Relaxed point defects in PdPtSe2 (P42/m)

Each is one defect in a periodic cell, named by the atoms that it adds and removes. Nearby atoms may have rearranged, and its site needn't be the most stable one. Unless it was free, the lattice is the bulk crystal's, which may come from another functional.

One Se vacancy (Pd12Pt12Se23), relaxed in r2SCAN:
47
Lattice="-6.7787 6.7787 0 0 -6.7787 6.9394 6.7787 6.7787 6.9394" pbc="T T T"
Pd 0.003 0.014 1.595
Se -2.05 1.329 1.849
Se -4.706 5.466 1.837
Pd -3.475 6.846 3.429
Pt -1.748 3.146 3.491
Pt -5.023 3.613 3.476
Pt 1.762 3.592 3.481
Se 2.076 5.44 5.043
Se -4.7 5.472 5.04
Se -2.12 8.115 5.04
Se -2.112 1.287 5.073
Pd -0.022 6.767 5.185
Pd -0.012 -0.031 5.29
Se 1.311 2.094 5.349
Se -1.249 -2.183 5.446
Se -5.435 2.109 5.407
Se -1.349 4.676 5.356
Se 1.322 8.852 5.352
Se -1.315 11.475 5.357
Pt 3.171 1.794 6.94
Pt -3.595 1.883 6.907
Pd -0.02 3.393 6.944
Pt -3.222 4.977 6.932
Pt 3.586 4.963 6.929
Pt 3.188 8.563 6.936
Pd 0.01 10.169 6.943
Pt -3.146 -1.847 6.962
Pd 0.118 -3.471 7.087
Se 1.307 2.092 8.53
Se -1.347 4.704 8.523
Se 5.456 4.692 8.526
Se 1.332 8.866 8.539
Se -1.307 -2.112 8.583
Pd -0.035 0.019 8.701
Pd -0.008 6.784 8.676
Se 2.04 -1.368 8.806
Se 4.678 1.343 8.825
Se -2.145 1.383 8.805
Se 2.084 5.439 8.82
Pd 3.377 -0.026 10.393
Pt -1.799 3.208 10.407
Pt 5.034 3.192 10.438
Pt 1.773 3.585 10.414
Pd 3.417 6.755 10.398
Se 4.69 1.306 11.994
Se 2.133 5.431 12.009
Pd 0.034 6.79 12.206
